Relaxed structures: P63/mmc PtSb(10-10) on Cmcm YGe3(021)

4 cells of PtSb(10-10) on 2 of YGe3(021), with [1-210] along [100]; the film is strained by +1.6% and −3.9% in the plane and +1.5% along its normal. The learned potential PET-MAD placed the film on the substrate, for up to three pairs of terminations. DFT then relaxed up to 6 Å on each side of the interface, with the rest of the substrate held and the rest of the film rigid, and the same atoms of each slab alone.

The interface (48 Ge, 32 Pt, 32 Sb and 16 Y atoms), relaxed in r2SCAN+rVV10:
128
Lattice="3.9983 0 0 0 22.4347 0 0 0 43.2" pbc="T T F"
Ge 1.997 4.107 7.532
Ge 3.997 15.324 7.532
Ge 0.002 8.98 7.726
Ge 2.001 20.198 7.726
Ge 2.008 0.047 8.514
Y 3.997 6.135 8.493
Ge 0.009 11.264 8.514
Y 1.998 17.353 8.493
Y 0.003 2.26 8.98
Y 2.002 13.478 8.98
Ge 1.998 8.152 9.292
Ge 3.997 19.369 9.292
Ge 1.999 4.437 9.967
Ge 2.009 10.519 10.017
Ge 0 15.655 9.967
Ge 0.009 21.736 10.017
Ge 2 2.282 11.243
Ge 0.006 7.506 11.162
Ge 0.001 13.499 11.243
Ge 2.005 18.724 11.162
Y 3.997 4.691 12.142
Ge 3.994 9.786 12.113
Y 1.998 15.909 12.142
Ge 1.995 21.003 12.113
Y 0 0.703 12.751
Y 1.999 11.921 12.751
Ge 1.999 6.786 12.925
Ge 0 18.003 12.925
Ge 1.999 3.105 13.638
Ge 0 14.322 13.638
Ge 1.999 9.101 13.781
Ge 0 20.319 13.781
Ge 0 6.155 14.764
Ge 1.999 17.372 14.764
Ge 1.999 0.934 14.907
Ge 0 12.151 14.907
Ge 0 8.471 15.619
Ge 1.999 19.688 15.619
Y 0 3.336 15.794
Y 1.999 14.553 15.794
Ge 1.975 5.499 16.381
Y 1.996 10.553 16.399
Y 3.998 21.774 16.443
Ge 0.001 16.707 16.475
Ge 1.998 1.775 17.283
Ge 3.99 12.967 17.269
Ge 3.992 18.972 17.441
Ge 2.074 7.713 17.478
Ge 1.983 15.941 18.44
Ge 0.132 4.783 18.511
Ge 3.994 10.823 18.568
Ge 1.993 22.049 18.604
Ge 0.024 7.197 19.161
Y 1.986 13.101 19.432
Y 0.001 1.899 19.463
Ge 1.974 18.189 19.452
Y 2.007 9.324 20.011
Ge 3.985 15.191 19.966
Ge 2.07 4.205 20.127
Y 3.974 20.295 20.186
Ge 1.971 22.373 21.049
Ge 3.981 11.599 21.071
Ge 3.963 17.362 21.058
Ge 3.165 6.127 21.327
Pt 3.963 0.745 22.151
Sb 1.911 2.681 22.421
Sb 1.938 13.918 22.453
Sb 1.717 8.061 22.642
Sb 1.941 19.635 22.589
Pt 3.701 9.864 22.723
Pt 3.938 18.03 23.465
Pt 3.942 12.471 23.725
Pt 3.886 3.843 23.814
Pt 3.775 6.692 23.764
Pt 3.932 15.257 23.791
Pt 3.936 20.913 23.87
Sb 1.923 10.898 24.622
Sb 1.932 16.666 24.843
Sb 1.933 22.334 24.836
Sb 1.838 5.272 24.968
Sb 3.914 19.35 26.041
Sb 3.901 2.537 26.095
Sb 3.893 8.082 26.057
Sb 3.906 13.701 26.079
Pt 1.899 9.61 27.048
Pt 1.907 15.141 27.224
Pt 1.914 20.751 27.198
Pt 1.901 1.1 27.303
Pt 1.91 3.936 27.337
Pt 1.907 12.345 27.348
Pt 1.91 17.927 27.297
Pt 1.893 6.776 27.357
Sb 3.904 5.328 28.534
Sb 3.904 10.936 28.534
Sb 3.904 16.545 28.534
Sb 3.904 22.154 28.534
Sb 1.905 2.523 29.675
Sb 1.905 8.132 29.675
Sb 1.905 13.74 29.675
Sb 1.905 19.349 29.675
Pt 3.903 1.126 30.919
Pt 3.904 3.921 30.922
Pt 3.903 6.735 30.919
Pt 3.904 9.53 30.922
Pt 3.903 12.343 30.919
Pt 3.904 15.138 30.922
Pt 3.903 17.952 30.919
Pt 3.904 20.747 30.922
Sb 1.905 5.326 32.137
Sb 1.905 10.935 32.137
Sb 1.905 16.544 32.137
Sb 1.905 22.152 32.137
Sb 3.903 2.521 33.346
Sb 3.903 8.129 33.346
Sb 3.903 13.738 33.346
Sb 3.903 19.346 33.346
Pt 1.903 1.101 34.459
Pt 1.9 3.939 34.458
Pt 1.903 6.71 34.459
Pt 1.9 9.547 34.458
Pt 1.903 12.319 34.459
Pt 1.9 15.156 34.458
Pt 1.903 17.927 34.459
Pt 1.9 20.765 34.458
Sb 3.905 5.327 35.742
Sb 3.905 10.935 35.742
Sb 3.905 16.544 35.742
Sb 3.905 22.152 35.742

The slab of Cmcm YGe3(021) alone (48 Ge and 16 Y atoms), relaxed in r2SCAN+rVV10:
64
Lattice="3.9983 0 0 0 22.4347 0 0 0 26.88" pbc="T T F"
Ge 1.997 4.107 6.701
Ge 3.997 15.324 6.701
Ge 0.002 8.98 6.895
Ge 2.001 20.198 6.895
Ge 2.008 0.047 7.683
Y 3.997 6.135 7.662
Ge 0.009 11.264 7.683
Y 1.998 17.353 7.662
Y 0.003 2.26 8.149
Y 2.002 13.478 8.149
Ge 1.998 8.152 8.462
Ge 3.997 19.369 8.462
Ge 1.999 4.437 9.136
Ge 0 15.655 9.136
Ge 2.009 10.519 9.187
Ge 0.009 21.736 9.187
Ge 0.006 7.506 10.331
Ge 2.005 18.724 10.331
Ge 2 2.282 10.412
Ge 0.001 13.499 10.412
Y 3.997 4.691 11.311
Ge 3.994 9.786 11.282
Y 1.998 15.909 11.311
Ge 1.995 21.003 11.282
Y 0 0.703 11.92
Y 1.999 11.921 11.92
Ge 1.999 6.786 12.095
Ge 0 18.003 12.095
Ge 1.999 3.105 12.807
Ge 0 14.322 12.807
Ge 1.999 9.101 12.95
Ge 0 20.319 12.95
Ge 0 6.155 13.933
Ge 1.999 17.372 13.933
Ge 1.999 0.934 14.076
Ge 0 12.151 14.076
Ge 0 8.471 14.789
Ge 1.999 19.688 14.789
Y 0 3.336 14.963
Y 1.999 14.553 14.963
Ge 1.999 5.492 15.578
Y 1.999 10.543 15.578
Ge 0 16.709 15.578
Y 0 21.76 15.578
Ge 1.999 1.77 16.486
Ge 0 12.988 16.486
Ge 1.999 7.74 16.557
Ge 3.997 18.958 16.557
Ge 0.003 4.751 17.727
Ge 0 10.795 17.729
Ge 1.999 15.968 17.727
Ge 2 22.012 17.729
Ge 3.998 7.131 18.404
Ge 2 18.348 18.404
Y 0.001 1.802 18.733
Y 1.999 13.019 18.733
Ge 2.002 4.021 19.237
Ge 0 15.239 19.237
Y 1.999 9.167 19.276
Y 0.001 20.384 19.276
Ge 1.999 6.304 20.043
Ge 0.001 17.521 20.043
Ge 0 11.202 20.153
Ge 2 22.419 20.153

The strained slab of P63/mmc PtSb(10-10) alone (32 Pt and 32 Sb atoms), relaxed in r2SCAN+rVV10:
64
Lattice="3.9983 0 0 0 22.4347 0 0 0 26.88" pbc="T T F"
Sb 1.911 2.546 6.838
Sb 1.911 8.158 6.837
Sb 1.911 13.765 6.837
Sb 1.911 19.372 6.838
Pt 3.91 1.155 8.085
Pt 3.91 3.935 8.085
Pt 3.91 6.768 8.083
Pt 3.91 9.547 8.084
Pt 3.91 12.376 8.084
Pt 3.91 15.154 8.085
Pt 3.91 17.984 8.085
Pt 3.91 20.762 8.085
Sb 1.911 5.353 9.159
Sb 1.911 10.961 9.16
Sb 1.911 16.569 9.161
Sb 1.911 22.177 9.161
Sb 3.91 2.548 10.429
Sb 3.91 8.157 10.428
Sb 3.91 13.765 10.428
Sb 3.91 19.373 10.429
Pt 1.911 1.134 11.615
Pt 1.911 3.962 11.617
Pt 1.911 6.743 11.615
Pt 1.912 9.57 11.617
Pt 1.911 12.351 11.615
Pt 1.912 15.178 11.617
Pt 1.911 17.959 11.616
Pt 1.912 20.787 11.617
Sb 3.91 5.352 12.875
Sb 3.91 10.961 12.875
Sb 3.91 16.569 12.875
Sb 3.91 22.178 12.875
Sb 1.911 2.547 14.016
Sb 1.911 8.156 14.016
Sb 1.911 13.765 14.016
Sb 1.911 19.373 14.016
Pt 3.909 1.15 15.26
Pt 3.911 3.945 15.263
Pt 3.909 6.759 15.26
Pt 3.911 9.554 15.263
Pt 3.909 12.367 15.26
Pt 3.911 15.162 15.263
Pt 3.909 17.976 15.26
Pt 3.911 20.771 15.263
Sb 1.911 5.35 16.478
Sb 1.911 10.959 16.478
Sb 1.911 16.568 16.478
Sb 1.911 22.176 16.478
Sb 3.909 2.545 17.687
Sb 3.909 8.153 17.687
Sb 3.909 13.762 17.687
Sb 3.909 19.371 17.687
Pt 1.909 1.125 18.8
Pt 1.907 3.963 18.799
Pt 1.909 6.734 18.8
Pt 1.907 9.571 18.799
Pt 1.909 12.343 18.8
Pt 1.907 15.18 18.799
Pt 1.909 17.951 18.8
Pt 1.907 20.789 18.799
Sb 3.912 5.351 20.082
Sb 3.912 10.959 20.082
Sb 3.912 16.568 20.082
Sb 3.912 22.177 20.082
